Relaxed structures from a DFT study of an O vacancy near the interface of amorphous HfO2 on amorphous InGa3Zn2O8

They can include metastable forms and reference structures, such as a clean host or a free molecule. Learned potentials proposed many of the starting structures, and made any amorphous part.

A reaction's end (Ga30H2Hf40In10O159Zn20, charge +2), relaxed in HSE06:
261
Lattice="11 0 0 0 11 0 0 0 25.96" pbc="T T T"
Ga 0.835 4.92 0.099
O 0.604 1.492 0.545
Ga 1.776 9.423 0.561
O 4.365 10.977 0.652
O 4.478 5.762 0.795
Zn 4.806 1.884 0.937
O 10.242 5.885 0.915
O 0.432 8.173 0.851
O 3.39 8.489 0.916
In 9.69 2.452 1.061
O 7.705 9.979 1.274
O 1.793 5.618 1.57
Zn 7.278 0.843 1.704
O 7.173 5.838 1.684
Zn 7.075 7.966 1.723
In 9.771 9.83 1.816
Zn 5.655 4.593 2.032
O 1.022 10.419 1.959
O 3.182 2.004 2.111
Ga 4.495 9.801 2.102
Ga 1.411 1.343 2.238
O 6.179 2.658 2.157
Ga 0.467 6.826 2.231
Zn 2.627 3.884 2.271
O 9.005 7.803 2.303
O 9.337 0.884 2.488
O 8.927 3.711 2.534
Ga 8.906 5.593 2.482
In 3.433 6.816 2.452
O 0.828 3.166 2.703
O 5.231 8.104 2.822
O 5.781 0.081 3.005
O 1.686 7.86 3.171
O 3.997 4.809 3.359
O 10.597 5.834 3.538
O 3.325 10.218 3.472
Zn 7.53 2.911 3.592
Zn 4.086 1.088 3.668
Ga 1.482 9.676 3.697
O 10.28 9.634 3.976
O 1.125 0.748 4.104
Ga 0.242 4.198 4.113
O 8.182 6.044 4.223
In 9.037 7.945 4.431
In 10.048 0.803 4.517
Ga 6.732 10.66 4.494
Ga 5.496 7.861 4.66
O 7.106 8.898 4.686
O 3.589 6.925 4.788
O 8.006 0.966 4.968
O 6.631 3.573 5.12
Ga 3.455 5.066 5.146
O 3.633 2.036 5.24
O 10.249 3.062 5.179
O 1.605 4.812 5.327
Ga 7.313 5.183 5.538
O 1.605 9.337 5.567
O 5.992 6.438 5.691
O 5.846 0.241 6.005
In 1.947 1.099 5.996
Ga 2.781 8.051 5.991
Zn 5.06 2.907 6.166
O 4.568 8.697 6.273
O 9.704 7.811 6.415
O 10.697 0.231 6.536
Zn 10.963 9.259 6.606
Ga 7.45 1.103 6.785
O 4.085 4.564 6.827
Ga 10.458 3.183 6.99
Zn 1.246 5.531 7.099
Ga 4.723 10.348 7.108
O 8.193 5.177 7.201
O 1.079 2.389 7.332
Zn 5.468 7.174 7.322
O 3 10.913 7.39
O 2.022 7.242 7.487
O 9.019 2.191 7.625
O 6.293 2.305 7.587
Ga 8.839 6.851 7.697
O 8.216 10.677 7.799
O 10.846 4.672 8.079
Ga 9.878 0.45 8.216
O 7.216 7.647 8.252
In 7.636 3.621 8.634
O 0.283 9.725 8.649
O 5.665 10.298 8.66
Ga 4.152 4.638 8.778
O 4.44 6.694 8.813
Ga 7.329 9.422 8.877
Ga 2.105 10.244 8.872
Zn 1.827 2.559 9.013
O 3.798 2.824 9.14
Zn 5.423 1.579 9.234
O 9.866 6.947 9.246
Ga 2.644 7.233 9.323
O 5.995 4.723 9.444
O 2.505 5.352 9.633
O 3.302 9.035 9.55
Ga 10.328 5.25 9.823
O 1.921 0.659 9.961
O 9.852 0.898 10.021
Ga 10.604 8.585 10.036
In 6.107 6.69 10.099
O 7.096 2.164 10.154
O 8.827 9.267 10.16
O 8.877 4.194 10.261
O 1.196 7.676 10.525
O 6.378 8.762 10.518
Ga 4.721 9.806 10.603
O 4.765 0.617 10.744
O 1.27 3.003 10.799
Ga 8.287 1.072 10.993
Zn 0.443 0.367 11.106
H 8.12 6.1 11.12
In 3.263 1.898 11.237
Ga 1.975 4.724 11.396
O 0.09 5.158 11.495
Zn 7.435 3.609 11.61
H 7.911 6.532 11.719
Ga 7.832 9.127 11.718
O 3.618 3.892 11.771
O 0.05 9.517 11.825
O 5.158 6.554 11.887
In 10.43 3.101 12.143
O 7.545 10.86 12.208
O 4.498 9.254 12.329
Ga 1.135 7.956 12.432
O 8.505 2.17 12.475
Ga 4.807 4.943 12.567
O 0.062 1.2 12.812
O 2.134 6.258 12.791
O 2.872 0.866 12.974
O 6.361 4.117 13.041
O 7.68 7.965 13.055
Zn 5.71 7.981 13.152
O 10.61 7.313 13.342
O 1.28 3.626 13.381
Zn 10.461 10.375 13.482
Zn 3.494 10.129 13.617
O 9.731 4.227 13.816
Hf 0.311 5.48 13.859
O 2.104 8.56 14.008
Hf 7.41 0.876 14.138
Hf 1.608 1.825 14.157
O 4.345 5.221 14.386
Zn 8.989 7.444 14.479
Hf 3.208 6.911 14.693
O 8.949 10.717 14.665
O 5.736 2.046 14.766
O 4.97 7.927 14.925
Hf 5.787 4.033 15.107
O 0.581 10.8 15.064
O 6.171 10.621 15.244
O 8.486 2.163 15.352
O 1.696 5.669 15.357
O 3.048 2.394 15.52
O 3.334 10.527 15.509
O 10.131 5.947 15.609
O 7.365 5.092 15.652
O 0.413 2.183 15.778
Hf 9.177 4.113 15.837
O 8.024 8.001 16.032
Hf 9.955 0.849 16.107
Hf 4.599 0.955 16.131
Hf 1.608 9.44 16.164
Hf 6.19 8.854 16.417
O 2.76 7.675 16.58
O 0.037 8.102 16.701
O 5.435 3.978 17.08
O 10.98 4.118 17.067
Hf 0.713 6.193 17.084
Hf 1.843 2.983 17.16
O 5.541 7.179 17.542
O 10.112 10.38 17.484
O 5.957 1.204 17.607
O 8.474 4.258 17.744
Hf 9.158 8.491 17.71
O 9.55 1.829 17.881
O 3.511 1.862 17.888
Hf 6.868 5.583 17.853
O 4.946 9.713 17.879
O 7.491 9.659 17.895
O 2.156 10.102 17.889
O 2.197 4.821 18.012
Hf 3.723 8.06 18.433
O 1.071 1.791 18.57
O 8.274 6.844 18.641
Hf 5.277 2.817 18.822
Hf 10.092 3.64 18.924
O 10.786 5.758 18.92
O 1.694 7.499 18.97
Hf 6.411 10.927 19.196
Hf 10.079 0.412 19.251
Hf 2.677 0.5 19.32
O 6.152 4.701 19.494
O 10.155 8.432 19.52
O 3.873 6.422 19.647
O 6.916 2.077 19.798
Hf 1.798 5.613 19.921
O 4.628 0.938 19.986
O 3.285 9.403 20.072
O 8.356 10.8 20.085
O 0.788 10.774 20.165
O 8.901 4.534 20.298
O 9.914 2.066 20.446
O 4.177 3.452 20.434
O 0.753 3.901 20.355
Hf 9.474 6.523 20.444
Hf 0.983 8.766 20.477
O 6.123 9.751 20.896
O 2.364 1.581 21.145
Hf 7.553 3.318 21.243
Hf 4.732 5.336 21.199
O 0.417 6.809 21.267
O 8.043 7.692 21.307
Hf 0.577 2.285 21.552
O 2.668 5.641 21.747
Hf 8.071 9.643 21.775
Hf 4.368 9.068 21.866
O 10.234 9.477 21.907
Hf 4.204 2.018 21.995
O 6.616 4.944 22.022
O 5.264 7.201 22.02
O 2.276 8.476 22.13
O 6.21 2.19 22.493
O 9.127 5.77 22.515
O 4.244 10.982 22.535
O 8.693 2.828 22.865
O 4.208 3.982 22.893
Hf 7.213 6.721 22.951
Hf 1.63 6.816 23.065
O 0.528 3.459 23.164
O 0.398 0.958 23.278
O 7.098 8.766 23.43
O 8.627 10.777 23.456
Hf 10.608 10.172 23.699
Hf 9.687 4.343 23.793
O 3.172 1.748 24.038
O 0.362 8.266 23.992
O 4.2 8.94 24.032
Hf 7.104 2.246 24.371
O 3.064 6.354 24.43
O 0.27 5.835 24.466
O 5.74 5.98 24.492
Hf 3.94 10.891 24.564
O 6.083 0.361 24.675
Hf 1.28 2.152 24.729
Hf 4.127 4.496 24.759
O 8.385 6.784 24.759
O 8.043 3.999 24.968
O 1.917 10.463 25.034
Hf 7.466 9.953 25.106
O 5.437 3.052 25.392
Hf 10.159 7.408 25.371
Hf 4.581 7.48 25.369
O 10.659 3.531 25.522
O 2.327 3.824 25.545
O 9.572 9.464 25.456
Zn 7.223 5.527 25.77
O 8.188 1.373 25.899
O 6.229 8.425 25.949
